Relaxed point defects in BiInS2 (P21/m)

Each is one defect in a periodic cell, named by the atoms that it adds and removes. Nearby atoms may have rearranged, and its site needn't be the most stable one. Unless it was free, the lattice is the bulk crystal's, which may come from another functional.

One Bi vacancy (Bi11In12S24), relaxed in r2SCAN+rVV10:
47
Lattice="-4.2722 0 -8.424 0 -11.2523 0 -4.4365 0 16.8405" pbc="T T T"
In -3.715 -8.506 -4.253
In -3.715 -0.871 -4.253
In -3.771 -4.688 -4.157
S -1.581 -8.43 -2.787
S -1.535 -4.688 -2.824
S -1.581 -0.947 -2.787
S -4.866 -10.315 -2.715
S -4.858 -6.599 -2.748
S -4.858 -2.778 -2.748
Bi -5.186 -10.315 0.026
Bi -1.59 -8.674 -0.041
Bi -5.015 -6.603 0.014
Bi -1.096 -4.688 -0.02
Bi -5.015 -2.774 0.014
Bi -1.59 -0.703 -0.041
S -1.628 -8.471 2.746
S -1.594 -4.688 2.725
S -1.628 -0.906 2.746
S -4.919 -10.315 2.793
S -4.939 -6.592 2.81
S -4.939 -2.785 2.81
In -2.713 -6.585 4.148
In -2.713 -2.792 4.148
In -2.719 -10.315 4.205
In -6.025 -8.497 4.332
In -5.972 -4.688 4.278
In -6.025 -0.88 4.332
S -3.748 -4.688 5.625
S -7.13 -10.315 5.725
S -3.773 -8.425 5.662
S -7.117 -6.565 5.698
S -7.117 -2.812 5.698
S -3.773 -0.952 5.662
Bi -3.464 -8.234 8.424
Bi -7.611 -6.946 8.435
Bi -3.485 -4.688 8.411
Bi -7.611 -2.431 8.435
Bi -3.464 -1.143 8.424
S -7.074 -10.315 11.131
S -3.809 -8.419 11.138
S -3.796 -4.688 11.137
S -3.809 -0.958 11.138
S -7.16 -6.558 11.176
S -7.16 -2.819 11.176
In -4.951 -10.315 12.595
In -4.937 -6.571 12.561
In -4.937 -2.806 12.561
